Relaxed structures from a DFT study of Si substituting for Ti at the coincidence interface of C54 TiSi2(001) with Si-terminated 3C-SiC(111)

They can include metastable forms and reference structures, such as a clean host or a free molecule. Learned potentials proposed many of the starting structures, and made any amorphous part.

A slab (C28Si71Ti20, net moment 1 μB), relaxed in r2SCAN with the first 23 atoms held:
119
Lattice="7.1153 4.1324 0 -7.1577 4.1324 0 0 0 36.32" pbc="T T F"
Si 2.013 2.316 14.02
Si -1.06 2.913 13.993
Si 0.956 5.28 13.977
Si -2.12 5.855 14.02
Si -0.066 8.226 14.012
Si -4.133 3.515 14.056
Si 4.022 4.667 14.057
C -3.802 5.279 14.547
C 0.277 1.771 14.618
C -0.731 4.649 14.614
C -2.76 2.281 14.693
C 5.426 3.492 14.686
C 2.333 4.121 14.692
C 1.263 7.054 14.693
Ti -1.344 1.059 16.422
Si 0.933 2.021 16.514
Si -1.376 4.418 16.481
Ti 0.907 5.341 16.52
Si -3.173 2.805 16.6
Si 2.775 3.618 16.587
Si -6.112 3.726 16.58
Si -1.448 6.82 16.588
Ti -3.806 5.271 16.728
Si 2.006 2.318 6.502
Si -1.057 2.916 6.504
Si -4.112 3.499 6.5
Si 4.035 4.677 6.501
Si 0.969 5.273 6.504
Si -2.089 5.854 6.5
Si -0.062 8.226 6.503
C 0.304 1.733 7.103
C -2.753 2.316 7.102
C 5.397 3.494 7.097
C 2.332 4.092 7.099
C -0.728 4.682 7.11
C -3.79 5.271 7.101
C 1.302 7.045 7.101
Si 0.304 1.729 9
Si -2.756 2.318 8.999
Si 5.394 3.498 8.995
Si 2.331 4.09 8.997
Si -0.733 4.682 9.002
Si -3.791 5.273 8.999
Si 1.302 7.043 8.999
C -1.395 1.134 9.616
C 3.695 2.912 9.617
C 0.629 3.502 9.614
C -2.432 4.091 9.619
C -5.487 4.681 9.621
C 2.664 5.857 9.62
C -0.396 6.454 9.614
Si -1.398 1.134 11.506
Si 3.695 2.909 11.511
Si 0.625 3.494 11.5
Si -2.439 4.093 11.512
Si -5.484 4.683 11.516
Si 2.671 5.859 11.511
Si -0.405 6.46 11.501
C 1.986 2.335 12.121
C -1.083 2.904 12.113
C -4.131 3.482 12.143
C 0.964 5.272 12.117
C -2.089 5.869 12.121
C -0.07 8.229 12.126
C 4.029 4.672 12.152
Ti -0.232 3.2 18.561
Si -0.166 0.462 18.717
Si -2.615 1.706 18.678
Ti -4.901 3.176 18.686
Ti 4.453 3.218 18.677
Si 2.186 4.675 18.694
Si -0.289 5.939 18.74
Si 2.1 1.778 18.831
Si -2.564 4.635 18.832
Si -0.26 1.806 20.807
Ti -2.595 3.162 20.839
Si -0.193 4.581 20.813
Ti 2.147 3.234 20.858
Si -4.977 4.563 20.865
Si 4.587 4.582 20.858
Si 2.094 5.945 20.863
Si -2.641 5.971 20.868
Ti -0.245 7.329 20.865
Ti 0.969 1.136 22.981
Si -1.358 2.54 22.97
Si 3.372 2.539 22.98
Si -3.814 3.869 22.957
Si 0.91 3.867 23.001
Si 5.683 3.858 22.984
Ti -1.422 5.259 22.977
Ti 3.338 5.253 22.982
Si 0.983 6.641 22.988
Ti -1.405 1.135 25.078
Si -3.769 2.532 25.085
Si 1.016 2.535 25.133
Si -6.194 3.846 25.091
Si -1.468 3.862 25.132
Si 3.332 3.87 25.146
Ti -3.79 5.265 25.07
Ti 0.961 5.263 25.165
Si -1.408 6.648 25.154
Si -0.111 0.57 27.145
Si -2.563 1.994 27.145
Si 2.149 1.733 27.235
Si -2.659 4.501 27.25
Ti -5.012 3.137 27.25
Ti -0.23 3.178 27.344
Ti 4.555 3.206 27.345
Si 2.098 4.452 27.282
Si -0.348 5.793 27.281
Si -0.028 7.441 29.033
Si 3.356 5.515 29.083
Si -4.176 4.623 29.181
Ti 2.489 3.034 29.393
Ti -1.74 5.461 29.445
Si 0.267 1.666 29.51
Si -1.771 2.851 29.544
Si 4.903 3.802 29.949
Si 0.339 4.173 29.869

A slab (C28Si71Ti20, net moment 7 μB), relaxed in r2SCAN with the first 23 atoms held:
119
Lattice="7.1153 4.1324 0 -7.1577 4.1324 0 0 0 36.32" pbc="T T F"
Si 2.013 2.316 14.02
Si -1.06 2.913 13.993
Si 0.956 5.28 13.977
Si -2.12 5.855 14.02
Si -0.066 8.226 14.012
Si -4.133 3.515 14.056
Si 4.022 4.667 14.057
C -3.802 5.279 14.547
C 0.277 1.771 14.618
C -0.731 4.649 14.614
C -2.76 2.281 14.693
C 5.426 3.492 14.686
C 2.333 4.121 14.692
C 1.263 7.054 14.693
Ti -1.344 1.059 16.422
Si 0.933 2.021 16.514
Si -1.376 4.418 16.481
Ti 0.907 5.341 16.52
Si -3.173 2.805 16.6
Si 2.775 3.618 16.587
Si -6.112 3.726 16.58
Si -1.448 6.82 16.588
Ti -3.806 5.271 16.728
Si 2.005 2.319 6.498
Si -1.055 2.909 6.499
Si -4.116 3.5 6.498
Si 4.033 4.681 6.497
Si 0.971 5.271 6.499
Si -2.091 5.861 6.495
Si -0.061 8.222 6.5
C 0.308 1.728 7.106
C -2.754 2.319 7.104
C 5.396 3.499 7.101
C 2.334 4.09 7.103
C -0.729 4.681 7.101
C -3.789 5.272 7.103
C 1.302 7.042 7.105
Si 0.305 1.727 9.002
Si -2.756 2.319 9
Si 5.393 3.499 8.996
Si 2.332 4.089 8.999
Si -0.733 4.682 8.997
Si -3.791 5.272 8.999
Si 1.302 7.042 9.002
C -1.395 1.135 9.617
C 3.696 2.912 9.618
C 0.629 3.503 9.613
C -2.432 4.092 9.618
C -5.486 4.681 9.623
C 2.664 5.856 9.621
C -0.397 6.453 9.614
Si -1.398 1.135 11.507
Si 3.695 2.909 11.511
Si 0.625 3.494 11.499
Si -2.438 4.093 11.511
Si -5.484 4.683 11.517
Si 2.671 5.859 11.512
Si -0.405 6.46 11.5
C 1.986 2.336 12.121
C -1.083 2.905 12.113
C -4.13 3.482 12.143
C 0.964 5.272 12.117
C -2.089 5.869 12.121
C -0.07 8.229 12.125
C 4.029 4.672 12.152
Ti -0.232 3.199 18.561
Si -0.167 0.461 18.716
Si -2.615 1.705 18.677
Ti -4.901 3.176 18.685
Ti 4.453 3.218 18.677
Si 2.185 4.674 18.694
Si -0.29 5.939 18.739
Si 2.099 1.777 18.83
Si -2.565 4.635 18.832
Si -0.262 1.806 20.806
Ti -2.597 3.161 20.838
Si -0.195 4.58 20.813
Ti 2.146 3.233 20.858
Si -4.979 4.562 20.865
Si 4.586 4.582 20.857
Si 2.092 5.945 20.862
Si -2.642 5.97 20.867
Ti -0.246 7.329 20.864
Ti 0.967 1.135 22.98
Si -1.36 2.539 22.969
Si 3.37 2.538 22.979
Si -3.816 3.868 22.956
Si 0.908 3.865 23
Si 5.681 3.857 22.983
Ti -1.424 5.257 22.976
Ti 3.336 5.252 22.982
Si 0.981 6.64 22.987
Ti -1.408 1.133 25.078
Si -3.771 2.531 25.084
Si 1.013 2.534 25.133
Si -6.197 3.845 25.09
Si -1.471 3.86 25.131
Si 3.33 3.869 25.145
Ti -3.792 5.264 25.069
Ti 0.958 5.261 25.163
Si -1.411 6.646 25.154
Si -0.114 0.568 27.145
Si -2.566 1.993 27.145
Si 2.145 1.73 27.234
Ti -5.015 3.135 27.25
Si -2.662 4.499 27.248
Ti -0.233 3.176 27.343
Ti 4.552 3.204 27.344
Si 2.096 4.451 27.281
Si -0.35 5.792 27.281
Si -0.028 7.438 29.033
Si 3.349 5.516 29.083
Si -4.177 4.62 29.181
Ti 2.487 3.033 29.391
Ti -1.743 5.459 29.443
Si 0.265 1.663 29.509
Si -1.773 2.849 29.544
Si 4.902 3.804 29.949
Si 0.337 4.172 29.867

A slab (C28Si71Ti20, net moment 7 μB), relaxed in r2SCAN with the first 23 atoms held:
119
Lattice="7.1153 4.1324 0 -7.1577 4.1324 0 0 0 36.32" pbc="T T F"
Si 2.013 2.316 14.02
Si -1.06 2.913 13.993
Si 0.956 5.28 13.977
Si -2.12 5.855 14.02
Si -0.066 8.226 14.012
Si -4.133 3.515 14.056
Si 4.022 4.667 14.057
C -3.802 5.279 14.547
C 0.277 1.771 14.618
C -0.731 4.649 14.614
C -2.76 2.281 14.693
C 5.426 3.492 14.686
C 2.333 4.121 14.692
C 1.263 7.054 14.693
Ti -1.344 1.059 16.422
Si 0.933 2.021 16.514
Si -1.376 4.418 16.481
Ti 0.907 5.341 16.52
Si -3.173 2.805 16.6
Si 2.775 3.618 16.587
Si -6.112 3.726 16.58
Si -1.448 6.82 16.588
Ti -3.806 5.271 16.728
Si 2.005 2.319 6.497
Si -1.055 2.909 6.499
Si -4.116 3.501 6.498
Si 4.033 4.681 6.497
Si 0.972 5.271 6.499
Si -2.091 5.862 6.495
Si -0.061 8.222 6.5
C 0.308 1.728 7.106
C -2.753 2.319 7.104
C 5.396 3.5 7.101
C 2.334 4.09 7.103
C -0.728 4.681 7.101
C -3.789 5.272 7.103
C 1.303 7.042 7.105
Si 0.305 1.727 9.002
Si -2.756 2.32 8.999
Si 5.394 3.5 8.996
Si 2.332 4.089 8.999
Si -0.733 4.682 8.997
Si -3.791 5.273 8.999
Si 1.302 7.042 9.002
C -1.395 1.136 9.617
C 3.696 2.912 9.618
C 0.629 3.503 9.613
C -2.432 4.092 9.618
C -5.486 4.681 9.623
C 2.665 5.856 9.621
C -0.397 6.454 9.614
Si -1.398 1.135 11.507
Si 3.695 2.909 11.511
Si 0.625 3.495 11.5
Si -2.438 4.093 11.511
Si -5.484 4.683 11.517
Si 2.671 5.859 11.512
Si -0.405 6.46 11.5
C 1.986 2.336 12.121
C -1.083 2.905 12.113
C -4.13 3.482 12.143
C 0.964 5.273 12.117
C -2.089 5.87 12.121
C -0.07 8.229 12.125
C 4.029 4.672 12.152
Ti -0.231 3.201 18.558
Si -0.168 0.465 18.716
Si -2.613 1.712 18.68
Ti -4.901 3.176 18.684
Ti 4.454 3.219 18.679
Si 2.184 4.672 18.695
Si -0.289 5.938 18.738
Si 2.099 1.777 18.827
Si -2.562 4.63 18.83
Si -0.264 1.812 20.799
Ti -2.602 3.166 20.849
Si -0.193 4.579 20.806
Ti 2.148 3.228 20.855
Si -4.973 4.565 20.862
Si 4.578 4.584 20.864
Si 2.088 5.942 20.863
Si -2.64 5.967 20.866
Ti -0.248 7.334 20.86
Ti 0.962 1.134 22.969
Si -1.37 2.537 22.971
Si 3.363 2.52 22.983
Si -3.819 3.873 22.98
Si 0.915 3.859 22.974
Si 5.683 3.864 22.979
Ti -1.417 5.261 22.969
Ti 3.33 5.263 22.999
Si 0.979 6.661 22.978
Ti -1.418 1.133 25.096
Si -3.779 2.549 25.117
Si 1.001 2.535 25.09
Si 3.325 3.846 25.117
Si -6.222 3.861 25.108
Si -1.457 3.858 25.089
Ti -3.806 5.263 25.112
Ti 0.962 5.261 25.097
Si -1.39 6.665 25.11
Si -0.144 0.591 27.198
Si -2.625 1.817 27.238
Si 2.138 1.809 27.243
Ti -0.228 3.197 27.245
Si -2.593 4.587 27.244
Si 2.17 4.575 27.236
Si -0.31 5.804 27.199
Ti -5.022 3.202 27.291
Ti 4.567 3.193 27.29
Si -0.251 7.332 29.082
Ti -2.644 3.201 29.38
Ti 2.193 3.192 29.38
Si -4.911 4.732 29.38
Si 4.477 4.745 29.365
Si -2.694 5.796 29.381
Si 2.192 5.778 29.36
Si -0.245 1.99 29.509
Si -0.206 4.406 29.509
